Relaxed surfaces of RbSb2Ni12Zn9Cu (P4/mmm)

Miller indices refer to the conventional cell with roughly a = 3.8 Å, c = 24.6 Å. A slab's termination, or an adsorbate's site, needn't be the most stable one. Unless it was free, the lattice is the bulk crystal's, which may come from another functional.

A (001) slab (2 Cu, 24 Ni, 2 Rb, 4 Sb and 18 Zn atoms), relaxed in r2SCAN:
50
Lattice="5.3555 0 0 0 5.3555 0 0 0 40.447" pbc="T T F"
Rb 0 0 8.237
Sb 2.678 0 10.564
Sb 0 2.678 10.564
Ni 1.338 1.338 12.216
Ni 4.018 1.338 12.216
Ni 1.338 4.018 12.216
Ni 4.018 4.018 12.216
Zn 0 0 13.831
Zn 2.678 2.678 13.822
Zn 2.678 0 13.863
Zn 0 2.678 13.863
Ni 1.34 1.34 15.438
Ni 4.016 1.34 15.438
Ni 1.34 4.016 15.438
Ni 4.016 4.016 15.438
Zn 0 0 17.048
Zn 2.678 0 17.054
Zn 0 2.678 17.054
Zn 2.678 2.678 17.051
Ni 1.338 1.338 18.642
Ni 4.017 1.338 18.642
Ni 1.338 4.017 18.642
Ni 4.017 4.017 18.642
Zn 0 0 20.225
Cu 2.678 0 20.223
Cu 0 2.678 20.223
Zn 2.678 2.678 20.222
Ni 1.34 1.34 21.805
Ni 4.016 1.34 21.805
Ni 1.34 4.016 21.805
Ni 4.016 4.016 21.805
Zn 0 0 23.396
Zn 2.678 0 23.393
Zn 0 2.678 23.393
Zn 2.678 2.678 23.399
Ni 1.338 1.338 25.009
Ni 4.018 1.338 25.009
Ni 1.338 4.018 25.009
Ni 4.018 4.018 25.009
Zn 0 0 26.625
Zn 2.678 0 26.584
Zn 0 2.678 26.584
Zn 2.678 2.678 26.616
Ni 1.34 1.34 28.231
Ni 4.015 1.34 28.231
Ni 1.34 4.015 28.231
Ni 4.015 4.015 28.231
Sb 2.678 0 29.883
Sb 0 2.678 29.883
Rb 2.678 2.678 32.21

A (101) slab (3 Cu, 36 Ni, 3 Rb, 6 Sb and 27 Zn atoms), relaxed in r2SCAN with the first 31 atoms held:
75
Lattice="3.7869 0 0 0 24.8373 0 0 0 27.9532" pbc="T T F"
Zn 0 14.696 11.78
Ni 0 3.339 11.944
Ni 1.893 16.293 12.027
Zn 1.893 4.966 12.195
Zn 0 17.886 12.272
Ni 0 6.524 12.435
Ni 1.893 19.477 12.518
Zn 1.893 8.125 12.682
Ni 0 9.698 12.925
Cu 1.893 11.264 13.167
Rb 0 23.683 13.167
Ni 0 12.83 13.408
Zn 1.893 14.403 13.651
Ni 1.893 3.05 13.815
Ni 0 16.004 13.898
Zn 0 4.642 14.061
Zn 1.893 17.562 14.138
Ni 1.893 6.235 14.307
Ni 0 19.189 14.389
Zn 0 7.832 14.553
Sb 1.893 20.819 14.641
Ni 1.893 9.409 14.796
Zn 0 10.975 15.038
Ni 1.893 12.541 15.28
Sb 1.893 1.131 15.435
Zn 0 14.119 15.523
Ni 0 2.762 15.687
Ni 1.893 15.715 15.769
Zn 1.893 4.389 15.938
Zn 0 17.308 16.015
Ni 0 5.946 16.178
Sb 1.893 2.956 7.475
Ni 0 4.232 8.306
Zn 1.893 5.773 8.262
Ni 0 7.169 8.838
Zn 1.893 8.765 8.826
Rb 0 0.086 8.898
Ni 0 10.245 9.314
Cu 1.893 11.832 9.45
Ni 0 13.387 9.788
Zn 1.893 14.979 9.808
Ni 1.893 3.696 9.987
Ni 0 16.539 10.27
Zn 1.893 18.115 10.274
Zn 0 5.264 10.387
Ni 1.893 6.852 10.531
Sb 1.893 21.203 10.547
Ni 0 19.666 10.75
Zn 0 8.417 10.863
Ni 1.893 9.974 11.027
Zn 0 11.547 11.337
Ni 1.893 13.136 11.51
Sb 1.893 1.772 11.617
Ni 1.893 18.911 16.304
Zn 1.893 7.542 16.386
Ni 0 9.104 16.681
Cu 1.893 10.686 16.882
Ni 0 12.256 17.169
Rb 0 23.022 17.254
Ni 1.893 2.639 17.409
Zn 1.893 13.81 17.351
Ni 0 15.356 17.649
Zn 1.893 16.897 17.812
Zn 0 4.103 17.905
Ni 1.893 5.7 17.948
Ni 0 18.486 18.215
Zn 0 7.242 18.374
Ni 1.893 8.827 18.4
Sb 1.893 20.092 18.571
Zn 0 10.387 18.795
Ni 1.893 11.988 18.899
Zn 0 13.477 19.372
Ni 1.893 15.057 19.407
Ni 1.893 17.973 19.843
Zn 0 16.502 19.892

A (114) slab (5 Cu, 60 Ni, 5 Rb, 10 Sb and 45 Zn atoms), relaxed in r2SCAN with the first 50 atoms held:
125
Lattice="5.3555 0 0 0 26.782 0 0 0 28.8499" pbc="T T F"
Zn 0 2.196 12.171
Zn 2.678 2.163 12.157
Zn 0 9.107 12.265
Cu 2.678 9.107 12.265
Rb 0 22.498 12.265
Zn 0 16.019 12.359
Zn 2.678 16.052 12.374
Ni 1.339 0.152 12.74
Ni 4.017 0.152 12.74
Ni 1.339 7.12 12.859
Ni 4.017 7.12 12.859
Ni 1.339 14.039 12.956
Ni 4.017 14.039 12.956
Sb 2.678 24.886 13.307
Zn 0 5.126 13.449
Zn 2.678 5.121 13.447
Zn 0 12.022 13.537
Zn 2.678 12.018 13.535
Sb 0 19.04 13.677
Ni 1.339 3.105 14.028
Ni 4.017 3.105 14.028
Ni 1.339 10.024 14.126
Ni 4.017 10.024 14.126
Ni 1.339 16.992 14.245
Ni 4.017 16.992 14.245
Zn 0 1.092 14.611
Zn 2.678 1.125 14.625
Cu 0 8.036 14.719
Zn 2.678 8.036 14.719
Rb 2.678 21.427 14.719
Zn 2.678 14.948 14.814
Zn 0 14.981 14.828
Ni 1.339 25.863 15.194
Ni 4.017 25.863 15.194
Ni 1.339 6.049 15.313
Ni 4.017 6.049 15.313
Ni 1.339 12.968 15.41
Ni 4.017 12.968 15.41
Sb 0 23.815 15.761
Zn 0 4.05 15.902
Zn 2.678 4.055 15.904
Zn 0 10.947 15.99
Zn 2.678 10.952 15.991
Sb 2.678 17.969 16.132
Ni 1.339 2.034 16.483
Ni 4.017 2.034 16.483
Ni 1.339 8.953 16.58
Ni 4.017 8.953 16.58
Ni 1.339 15.921 16.699
Ni 4.017 15.921 16.699
Ni 1.343 9.107 8.198
Ni 4.012 9.107 8.198
Zn 0 7.11 8.411
Zn 2.678 7.101 8.401
Sb 0 20.967 8.808
Rb 2.678 23.864 9.071
Ni 1.331 5.247 9.248
Ni 4.025 5.247 9.248
Ni 1.34 12.071 9.382
Ni 4.015 12.071 9.382
Zn 0 3.21 9.549
Zn 2.678 3.246 9.533
Ni 1.293 19.071 9.557
Ni 4.062 19.071 9.557
Zn 0 17.044 9.797
Zn 2.678 17.02 9.765
Cu 0 10.147 9.886
Zn 2.678 10.145 9.895
Ni 1.369 1.345 10.36
Ni 3.986 1.345 10.36
Ni 1.337 8.115 10.381
Ni 4.018 8.115 10.381
Ni 1.342 15.163 10.55
Ni 4.013 15.163 10.55
Sb 0 26.094 10.731
Zn 0 6.173 11.041
Zn 2.678 6.185 11.037
Zn 0 13.185 11.023
Zn 2.678 13.192 11.021
Sb 2.678 20.208 11.204
Ni 1.341 4.137 11.54
Ni 4.014 4.137 11.54
Ni 1.337 11.151 11.695
Ni 4.018 11.151 11.695
Ni 1.35 18.04 11.779
Ni 4.005 18.04 11.779
Zn 0 0.022 17.048
Zn 2.678 0 17.017
Zn 0 6.957 17.165
Cu 2.678 6.955 17.156
Zn 0 13.825 17.237
Zn 2.678 13.87 17.224
Rb 0 20.119 17.365
Ni 1.363 24.796 17.647
Ni 3.993 24.796 17.647
Ni 1.342 4.943 17.761
Ni 4.014 4.943 17.761
Ni 1.345 11.894 17.924
Ni 4.01 11.894 17.924
Sb 2.678 22.623 18.283
Zn 0 9.849 18.388
Zn 2.678 9.84 18.393
Zn 0 3.023 18.509
Zn 2.678 3.011 18.512
Ni 1.348 0.979 18.793
Ni 4.007 0.979 18.793
Sb 0 16.594 18.781
Ni 1.348 7.859 19.04
Ni 4.007 7.859 19.04
Ni 1.372 14.55 19.083
Ni 3.983 14.55 19.083
Zn 2.678 5.889 19.548
Cu 0 5.891 19.55
Zn 0 25.88 19.591
Zn 2.678 25.904 19.626
Zn 0 12.701 19.929
Ni 1.295 23.848 19.882
Ni 4.06 23.848 19.882
Zn 2.678 12.66 19.951
Ni 1.325 10.653 20.228
Ni 4.031 10.653 20.228
Rb 2.678 18.856 20.424
Sb 0 21.944 20.623
Zn 0 8.707 20.87
Zn 2.678 8.747 20.88

A (113) slab (5 Cu, 60 Ni, 5 Rb, 10 Sb and 45 Zn atoms), relaxed in r2SCAN with the first 43 atoms held:
125
Lattice="5.3555 0 0 2.6777 25.828 0 0 0 28.4053" pbc="T T F"
Zn 2.678 6.143 12.051
Zn 5.355 6.148 12.052
Ni 1.339 11.089 12.26
Ni 4.017 11.089 12.26
Zn 2.678 16.055 12.477
Zn 5.355 16.089 12.488
Sb 5.355 24.973 12.578
Ni 1.339 4.191 12.821
Ni 4.017 4.191 12.821
Zn 2.678 9.166 13.04
Cu 5.355 9.166 13.04
Ni 4.017 14.141 13.259
Ni 6.694 14.141 13.259
Sb 2.678 19.188 13.502
Zn 5.355 2.243 13.592
Zn 2.678 2.277 13.603
Ni 1.339 7.244 13.819
Ni 4.017 7.244 13.819
Zn 2.678 12.189 14.029
Zn 5.355 12.185 14.028
Ni 4.017 17.203 14.261
Ni 6.694 17.203 14.261
Rb 5.355 21.664 14.312
Ni 1.339 0.296 14.363
Ni 4.017 0.296 14.363
Zn 2.678 5.315 14.597
Zn 5.355 5.311 14.596
Ni 1.339 10.256 14.805
Ni 4.017 10.256 14.805
Zn 5.355 15.222 15.022
Zn 2.678 15.256 15.033
Sb 2.678 24.14 15.123
Ni 1.339 3.359 15.365
Ni 4.017 3.359 15.365
Cu 2.678 8.333 15.585
Zn 5.355 8.333 15.585
Ni 4.017 13.308 15.804
Ni 6.694 13.308 15.804
Sb 5.355 18.355 16.047
Zn 2.678 1.41 16.137
Zn 5.355 1.444 16.148
Ni 1.339 6.411 16.364
Ni 4.017 6.411 16.364
Zn 2.678 10.785 8.056
Cu 5.355 10.832 8.078
Ni 3.986 15.658 8.401
Ni 6.725 15.658 8.401
Sb 2.678 20.67 8.434
Rb 5.355 23.637 8.36
Zn 2.678 4.036 8.531
Zn 5.355 3.989 8.54
Ni 1.325 8.931 8.849
Ni 4.03 8.931 8.849
Zn 2.678 13.672 8.793
Zn 5.355 13.687 8.778
Zn 5.355 6.939 9.313
Zn 2.678 6.963 9.339
Ni 3.986 18.858 9.348
Ni 6.725 18.858 9.348
Ni 1.363 2.165 9.351
Ni 3.993 2.165 9.351
Sb 5.355 0.15 9.827
Ni 1.343 11.896 9.765
Ni 4.012 11.896 9.765
Zn 5.355 16.903 9.914
Zn 2.678 16.941 9.975
Ni 1.34 5.092 10.259
Ni 4.016 5.092 10.259
Cu 2.678 9.973 10.56
Zn 5.355 9.975 10.569
Ni 4.014 14.927 10.68
Ni 6.697 14.927 10.68
Sb 5.355 20.158 10.884
Zn 2.678 3.117 11.106
Zn 5.355 3.158 11.098
Ni 1.336 8.006 11.225
Ni 4.02 8.006 11.225
Zn 2.678 13.022 11.494
Zn 5.355 13.031 11.491
Rb 2.678 22.685 11.587
Ni 4.056 18.066 11.744
Ni 6.655 18.066 11.744
Ni 1.335 1.114 11.785
Ni 4.02 1.114 11.785
Zn 2.678 11.354 16.572
Zn 5.355 11.356 16.577
Ni 4.009 16.398 16.835
Ni 6.702 16.398 16.835
Ni 4.055 25.266 16.883
Ni 6.656 25.266 16.883
Rb 2.678 20.649 17.039
Zn 2.678 4.474 17.146
Zn 5.355 4.481 17.144
Ni 1.344 9.478 17.397
Ni 4.012 9.478 17.397
Zn 2.678 14.362 17.522
Zn 5.355 14.404 17.511
Sb 5.355 23.167 17.711
Ni 1.337 2.554 17.929
Ni 4.018 2.554 17.929
Zn 2.678 7.496 18.071
Cu 5.355 7.496 18.077
Ni 1.337 12.442 18.356
Ni 4.018 12.442 18.356
Zn 5.355 0.549 18.668
Zn 2.678 0.585 18.729
Sb 2.678 17.37 18.794
Ni 1.337 5.636 18.852
Ni 4.018 5.636 18.852
Zn 2.678 10.599 19.295
Zn 5.355 10.583 19.271
Ni 4.045 15.36 19.269
Ni 6.666 15.36 19.269
Ni 3.985 24.441 19.262
Ni 6.726 24.441 19.262
Ni 1.345 8.619 19.686
Ni 4.011 8.619 19.686
Zn 2.678 3.824 19.791
Zn 5.355 3.848 19.786
Zn 2.678 13.54 20.081
Zn 5.355 13.489 20.089
Ni 1.312 1.868 20.216
Ni 4.044 1.868 20.216
Sb 2.678 22.647 20.21
Rb 5.355 19.72 20.278

A (102) slab (3 Cu, 36 Ni, 3 Rb, 6 Sb and 27 Zn atoms), relaxed in r2SCAN with the first 34 atoms held:
75
Lattice="3.7869 0 0 0 25.6888 0 0 0 29.1892" pbc="T T F"
Cu 1.893 11.17 12.123
Zn 0 17.851 12.203
Ni 1.893 6.028 12.519
Ni 0 12.684 12.591
Ni 1.893 19.39 12.678
Sb 1.893 0.815 12.891
Zn 0 7.572 12.995
Zn 1.893 14.204 13.06
Ni 0 2.391 13.378
Ni 1.893 9.097 13.465
Ni 0 15.753 13.537
Zn 1.893 3.964 13.863
Zn 0 10.611 13.933
Rb 0 23.456 13.933
Zn 1.893 17.259 14.002
Ni 0 5.47 14.328
Ni 1.893 12.126 14.4
Ni 0 18.832 14.487
Zn 1.893 7.018 14.806
Zn 0 13.651 14.87
Sb 1.893 20.408 14.974
Ni 1.893 1.833 15.187
Ni 0 8.539 15.275
Ni 1.893 15.194 15.347
Zn 0 3.372 15.662
Cu 1.893 10.053 15.742
Zn 0 16.735 15.822
Ni 1.893 4.912 16.137
Ni 0 11.567 16.209
Ni 1.893 18.273 16.297
Sb 1.893 25.387 16.51
Zn 0 6.456 16.614
Zn 1.893 13.088 16.678
Ni 0 1.275 16.996
Ni 1.893 4.382 8.16
Zn 0 5.846 8.322
Ni 1.893 7.204 9.014
Sb 1.893 2.095 9.106
Zn 0 8.758 9.275
Ni 0 3.635 9.688
Ni 1.893 10.16 9.953
Rb 0 24.672 10.038
Zn 1.893 5.154 10.324
Zn 0 11.733 10.29
Ni 0 6.655 10.711
Ni 1.893 13.218 10.892
Zn 1.893 8.142 11.232
Zn 0 14.79 11.172
Sb 1.893 21.444 11.207
Ni 1.893 2.941 11.519
Ni 0 9.655 11.634
Ni 1.893 16.248 11.83
Zn 0 4.477 12.027
Ni 0 20.705 12.684
Ni 1.893 7.953 17.101
Ni 0 14.608 17.172
Zn 0 9.494 17.505
Zn 1.893 2.84 17.576
Zn 1.893 16.079 17.575
Ni 0 4.4 17.842
Rb 0 22.254 17.811
Ni 1.893 10.996 18.045
Ni 0 17.625 18.147
Zn 0 12.496 18.434
Zn 1.893 5.887 18.522
Sb 1.893 19.17 18.693
Ni 0 7.448 18.778
Ni 1.893 14.014 18.977
Cu 1.893 8.923 19.335
Zn 0 15.529 19.528
Ni 0 10.453 19.706
Ni 1.893 16.93 19.772
Zn 1.893 11.805 20.406
Ni 0 13.355 20.632
Zn 1.893 14.792 21.224

A (100) slab (3 Cu, 36 Ni, 3 Rb, 6 Sb and 27 Zn atoms), relaxed in r2SCAN with the first 25 atoms held:
75
Lattice="3.7869 0 0 0 24.547 0 0 0 25.3673" pbc="T T F"
Rb 0 0 11.737
Ni 1.893 4.255 11.737
Zn 0 5.865 11.737
Ni 1.893 7.477 11.737
Zn 0 9.093 11.737
Ni 1.893 10.689 11.737
Zn 0 12.273 11.737
Ni 1.893 13.858 11.737
Zn 0 15.454 11.737
Ni 1.893 17.07 11.737
Zn 0 18.681 11.737
Ni 1.893 20.292 11.737
Sb 1.893 2.605 13.63
Ni 0 4.255 13.63
Zn 1.893 5.901 13.63
Ni 0 7.477 13.63
Zn 1.893 9.098 13.63
Ni 0 10.689 13.63
Cu 1.893 12.273 13.63
Ni 0 13.858 13.63
Zn 1.893 15.449 13.63
Ni 0 17.07 13.63
Zn 1.893 18.646 13.63
Ni 0 20.292 13.63
Sb 1.893 21.942 13.63
Rb 0 0 7.798
Zn 0 6.018 7.808
Zn 0 9.121 7.847
Zn 0 15.426 7.847
Zn 0 18.529 7.808
Zn 0 12.273 7.931
Ni 1.893 4.553 8.09
Ni 1.893 7.537 8.053
Ni 1.893 10.676 8.077
Ni 1.893 13.871 8.077
Ni 1.893 17.01 8.053
Ni 1.893 19.994 8.09
Sb 1.893 2.663 9.698
Sb 1.893 21.884 9.698
Ni 0 4.316 9.77
Ni 0 7.525 9.827
Ni 0 10.68 9.827
Ni 0 13.867 9.827
Ni 0 17.022 9.827
Ni 0 20.231 9.77
Zn 1.893 5.971 9.907
Zn 1.893 9.108 9.881
Cu 1.893 12.273 9.869
Zn 1.893 15.438 9.881
Zn 1.893 18.576 9.907
Ni 1.893 4.262 15.544
Zn 0 5.903 15.458
Zn 0 9.104 15.479
Ni 1.893 10.674 15.549
Zn 0 12.273 15.481
Ni 1.893 13.873 15.549
Zn 0 15.443 15.479
Zn 0 18.644 15.458
Ni 1.893 20.285 15.544
Ni 1.893 7.505 15.56
Ni 1.893 17.042 15.56
Rb 0 0 16.377
Ni 0 4.47 17.289
Ni 0 7.533 17.276
Ni 0 10.68 17.281
Ni 0 13.867 17.281
Ni 0 17.014 17.276
Ni 0 20.077 17.289
Cu 1.893 12.273 17.388
Zn 1.893 9.128 17.529
Zn 1.893 15.419 17.529
Zn 1.893 6.012 17.573
Zn 1.893 18.535 17.573
Sb 1.893 3.054 17.845
Sb 1.893 21.493 17.845

A (114) slab (5 Cu, 60 Ni, 5 Rb, 10 Sb and 45 Zn atoms), relaxed in r2SCAN:
125
Lattice="5.3555 0 0 0 26.782 0 0 0 28.0853" pbc="T T F"
Zn 0 13.206 8.091
Zn 2.678 13.211 8.095
Sb 2.678 19.885 8.098
Rb 0 22.809 8.221
Ni 1.354 4.243 8.487
Ni 4.002 4.243 8.487
Zn 2.678 2.213 8.724
Zn 0 2.26 8.695
Ni 1.34 11.301 8.715
Ni 4.016 11.301 8.715
Zn 0 9.261 8.966
Ni 1.401 18.036 8.977
Ni 3.954 18.036 8.977
Cu 2.678 9.295 9.051
Zn 0 15.992 9.139
Zn 2.678 16 9.193
Ni 1.297 0.419 9.619
Ni 4.058 0.419 9.619
Sb 2.678 25.154 9.828
Ni 1.347 7.455 9.896
Ni 4.009 7.455 9.896
Ni 1.332 14.112 9.937
Ni 4.023 14.112 9.937
Zn 0 5.428 10.121
Zn 2.678 5.42 10.129
Ni 1.335 3.255 10.634
Ni 4.02 3.255 10.634
Zn 0 12.114 10.573
Zn 2.678 12.108 10.565
Sb 0 19.1 10.652
Ni 1.33 10.051 10.949
Ni 4.025 10.051 10.949
Ni 1.307 16.896 11.163
Ni 4.049 16.896 11.163
Zn 0 1.309 11.433
Zn 2.678 1.341 11.418
Rb 2.678 21.676 11.393
Cu 0 8.175 11.767
Zn 2.678 8.178 11.779
Zn 2.678 14.924 11.816
Zn 0 14.936 11.854
Ni 1.346 25.971 11.851
Ni 4.01 25.971 11.851
Ni 1.338 6.116 12.12
Ni 4.018 6.116 12.12
Sb 0 23.956 12.445
Zn 0 4.084 12.532
Zn 2.678 4.087 12.53
Ni 1.347 12.953 12.457
Ni 4.009 12.953 12.457
Zn 0 10.886 12.877
Zn 2.678 10.89 12.881
Sb 2.678 17.885 13.022
Ni 1.34 2.154 13.313
Ni 4.016 2.154 13.313
Zn 2.678 0.059 13.745
Ni 1.34 9.011 13.669
Ni 4.016 9.011 13.669
Ni 1.34 15.867 13.716
Ni 4.016 15.867 13.716
Zn 0 0.106 13.764
Zn 0 6.966 14.043
Cu 2.678 6.966 14.043
Rb 0 20.357 14.043
Zn 0 13.825 14.321
Zn 2.678 13.872 14.341
Ni 1.34 4.92 14.417
Ni 4.016 4.92 14.417
Ni 1.34 24.846 14.369
Ni 4.016 24.846 14.369
Ni 1.34 11.777 14.772
Ni 4.016 11.777 14.772
Sb 2.678 22.828 15.063
Zn 0 3.046 15.208
Zn 2.678 3.041 15.204
Ni 1.347 0.979 15.628
Ni 4.009 0.979 15.628
Zn 0 9.847 15.553
Zn 2.678 9.844 15.555
Sb 0 16.757 15.64
Ni 1.338 7.815 15.965
Ni 4.018 7.815 15.965
Ni 1.346 14.742 16.234
Ni 4.01 14.742 16.234
Zn 0 25.777 16.231
Cu 0 5.756 16.318
Zn 2.678 5.753 16.307
Zn 2.678 25.79 16.269
Zn 0 12.622 16.652
Zn 2.678 12.59 16.667
Rb 2.678 19.037 16.693
Ni 1.307 23.817 16.923
Ni 4.049 23.817 16.923
Ni 1.33 3.88 17.136
Ni 4.025 3.88 17.136
Sb 0 21.613 17.434
Zn 0 1.817 17.512
Zn 2.678 1.823 17.52
Ni 1.335 10.676 17.452
Ni 4.02 10.676 17.452
Zn 0 8.503 17.964
Zn 2.678 8.511 17.956
Ni 1.332 26.601 18.148
Ni 4.023 26.601 18.148
Ni 1.347 6.476 18.189
Ni 4.009 6.476 18.189
Sb 2.678 15.559 18.257
Ni 1.297 13.512 18.466
Ni 4.058 13.512 18.466
Zn 0 24.722 18.947
Zn 2.678 24.713 18.892
Cu 2.678 4.636 19.034
Zn 0 4.67 19.12
Ni 1.401 22.677 19.108
Ni 3.954 22.677 19.108
Ni 1.34 2.63 19.37
Ni 4.016 2.63 19.37
Zn 0 11.671 19.39
Zn 2.678 11.718 19.361
Ni 1.354 9.688 19.598
Ni 4.002 9.688 19.598
Rb 0 17.904 19.864
Zn 0 0.725 19.994
Zn 2.678 0.72 19.99
Sb 2.678 20.828 19.987

A (113) slab (5 Cu, 60 Ni, 5 Rb, 10 Sb and 45 Zn atoms), relaxed in r2SCAN with the first 46 atoms held:
125
Lattice="5.3555 0 0 2.6777 25.828 0 0 0 28.3818" pbc="T T F"
Ni 4.017 18.869 11.936
Ni 6.694 18.869 11.936
Ni 1.339 1.962 12.038
Ni 4.017 1.962 12.038
Rb 5.355 23.329 11.987
Zn 2.678 6.981 12.271
Zn 5.355 6.976 12.27
Ni 1.339 11.921 12.48
Ni 4.017 11.921 12.48
Zn 2.678 16.922 12.707
Zn 5.355 16.888 12.696
Sb 2.678 25.806 12.797
Ni 1.339 5.024 13.04
Ni 4.017 5.024 13.04
Cu 2.678 9.999 13.259
Zn 5.355 9.999 13.259
Ni 4.017 14.974 13.478
Ni 6.694 14.974 13.478
Sb 5.355 20.02 13.721
Zn 2.678 3.076 13.811
Zn 5.355 3.11 13.822
Ni 1.339 8.077 14.039
Ni 4.017 8.077 14.039
Zn 2.678 13.017 14.247
Zn 5.355 13.022 14.248
Ni 4.017 18.036 14.481
Ni 6.694 18.036 14.481
Rb 2.678 22.497 14.532
Ni 1.339 1.129 14.583
Ni 4.017 1.129 14.583
Zn 2.678 6.143 14.815
Zn 5.355 6.148 14.816
Ni 1.339 11.089 15.024
Ni 4.017 11.089 15.024
Zn 2.678 16.055 15.241
Zn 5.355 16.089 15.252
Sb 5.355 24.973 15.342
Ni 1.339 4.191 15.585
Ni 4.017 4.191 15.585
Zn 2.678 9.166 15.804
Cu 5.355 9.166 15.804
Ni 4.017 14.141 16.023
Ni 6.694 14.141 16.023
Sb 2.678 19.188 16.266
Zn 5.355 2.243 16.356
Zn 2.678 2.277 16.367
Ni 1.356 6.613 8.158
Ni 3.999 6.613 8.158
Zn 5.355 11.673 8.24
Cu 2.678 11.722 8.26
Zn 2.678 4.623 8.634
Zn 5.355 4.677 8.611
Ni 4.035 16.482 8.602
Ni 6.676 16.482 8.602
Sb 5.355 21.503 8.679
Rb 2.678 24.417 8.672
Ni 1.349 9.821 9.009
Ni 4.007 9.821 9.009
Zn 2.678 14.514 8.994
Zn 5.355 14.511 9.014
Ni 4.046 19.669 9.544
Ni 6.665 19.669 9.544
Ni 1.286 2.866 9.617
Ni 4.07 2.866 9.617
Zn 2.678 7.908 9.676
Zn 5.355 7.916 9.663
Ni 1.334 12.726 9.979
Ni 4.022 12.726 9.979
Zn 2.678 17.722 10.129
Sb 2.678 0.887 10.15
Zn 5.355 17.751 10.16
Ni 1.342 5.894 10.455
Ni 4.014 5.894 10.455
Zn 2.678 10.811 10.765
Cu 5.355 10.813 10.759
Ni 4.019 15.757 10.897
Ni 6.692 15.757 10.897
Sb 2.678 20.945 11.104
Zn 2.678 3.988 11.287
Zn 5.355 3.971 11.305
Ni 1.337 8.887 11.508
Ni 4.019 8.887 11.508
Zn 2.678 13.862 11.707
Zn 5.355 13.853 11.711
Ni 1.342 7.232 16.544
Ni 4.013 7.232 16.544
Zn 2.678 12.172 16.802
Zn 5.355 12.172 16.798
Ni 1.328 0.323 17.137
Ni 4.028 0.323 17.137
Ni 4.025 17.231 17.056
Ni 6.686 17.231 17.056
Zn 2.678 5.308 17.327
Zn 5.355 5.312 17.33
Rb 5.355 21.498 17.274
Ni 1.33 10.272 17.616
Ni 4.026 10.272 17.616
Zn 2.678 15.237 17.731
Zn 5.355 15.194 17.741
Sb 2.678 24.04 17.913
Ni 1.335 3.362 18.141
Ni 4.02 3.362 18.141
Zn 5.355 8.248 18.304
Cu 2.678 8.27 18.302
Ni 4.014 13.273 18.574
Ni 6.697 13.273 18.574
Zn 2.678 1.512 19.015
Zn 5.355 1.525 19.043
Sb 5.355 18.209 19.015
Ni 1.36 6.374 19.076
Ni 3.996 6.374 19.076
Ni 4.071 25.33 19.434
Ni 6.64 25.33 19.434
Zn 2.678 11.403 19.473
Zn 5.355 11.421 19.499
Ni 3.99 16.197 19.487
Ni 6.721 16.197 19.487
Zn 2.678 4.494 19.859
Zn 5.355 4.518 19.852
Ni 1.331 9.434 19.889
Ni 4.024 9.434 19.889
Zn 2.678 14.323 20.304
Zn 5.355 14.373 20.296
Sb 5.355 23.539 20.429
Rb 2.678 20.6 20.499

A (112) slab (4 Cu, 48 Ni, 4 Rb, 8 Sb and 36 Zn atoms), relaxed in r2SCAN with the first 45 atoms held:
100
Lattice="5.3555 0 0 0 25.1244 0 0 0 27.445" pbc="T T F"
Ni 1.339 3.301 11.531
Ni 4.017 3.301 11.531
Ni 1.339 16.392 11.646
Ni 4.017 16.392 11.646
Cu 0 11.421 11.932
Zn 2.678 11.421 11.932
Rb 0 23.983 11.932
Ni 1.339 6.449 12.218
Ni 4.017 6.449 12.218
Ni 1.339 19.54 12.333
Ni 4.017 19.54 12.333
Sb 2.678 1.404 12.487
Zn 0 14.524 12.609
Zn 2.678 14.528 12.61
Ni 1.339 9.587 12.902
Ni 4.017 9.587 12.902
Zn 0 4.589 13.182
Zn 2.678 4.624 13.19
Zn 0 17.646 13.29
Zn 2.678 17.681 13.298
Ni 1.339 12.683 13.578
Ni 4.017 12.683 13.578
Zn 0 7.742 13.87
Zn 2.678 7.747 13.871
Sb 0 20.867 13.993
Ni 1.339 2.73 14.147
Ni 4.017 2.73 14.147
Ni 1.339 15.821 14.263
Ni 4.017 15.821 14.263
Zn 0 10.85 14.548
Cu 2.678 10.85 14.548
Rb 2.678 23.412 14.548
Ni 1.339 5.878 14.834
Ni 4.017 5.878 14.834
Ni 1.339 18.969 14.949
Ni 4.017 18.969 14.949
Sb 0 0.833 15.104
Zn 0 13.957 15.226
Zn 2.678 13.953 15.225
Ni 1.339 9.016 15.519
Ni 4.017 9.016 15.519
Zn 2.678 4.018 15.799
Zn 0 4.053 15.806
Zn 0 17.111 15.914
Zn 2.678 17.076 15.907
Zn 0 5.759 7.988
Zn 2.678 5.799 7.977
Rb 2.678 24.707 8.579
Zn 0 8.912 8.661
Zn 2.678 8.952 8.678
Sb 0 21.806 8.847
Ni 1.36 4.031 9
Ni 3.995 4.031 9
Zn 0 11.972 9.382
Cu 2.678 11.959 9.394
Ni 1.341 7.082 9.56
Ni 4.014 7.082 9.56
Sb 0 2.086 9.729
Zn 0 15.095 10.046
Zn 2.678 15.075 10.044
Ni 1.285 20.087 9.956
Ni 4.07 20.087 9.956
Ni 1.323 10.139 10.279
Ni 4.033 10.139 10.279
Zn 0 5.247 10.607
Zn 2.678 5.212 10.616
Zn 0 18.141 10.582
Zn 2.678 18.126 10.563
Ni 1.333 13.269 10.944
Ni 4.023 13.269 10.944
Zn 0 8.306 11.276
Zn 2.678 8.307 11.273
Sb 2.678 21.539 11.327
Ni 1.338 12.147 16.184
Ni 4.018 12.147 16.184
Zn 2.678 7.182 16.546
Ni 1.351 2.196 16.639
Ni 4.005 2.196 16.639
Zn 0 7.172 16.552
Sb 2.678 20.288 16.683
Ni 1.34 15.261 16.904
Ni 4.016 15.261 16.904
Cu 0 10.301 17.097
Zn 2.678 10.303 17.099
Ni 1.354 5.333 17.293
Ni 4.001 5.333 17.293
Ni 1.294 18.386 17.458
Ni 4.062 18.386 17.458
Sb 2.678 0.468 17.662
Zn 0 13.357 17.911
Zn 2.678 13.35 17.899
Ni 1.336 8.549 18
Ni 4.019 8.549 18
Rb 0 22.74 17.965
Ni 1.336 11.5 18.643
Ni 4.02 11.5 18.643
Zn 0 16.683 18.63
Zn 2.678 16.733 18.601
Ni 1.361 14.81 19.268
Ni 3.995 14.81 19.268
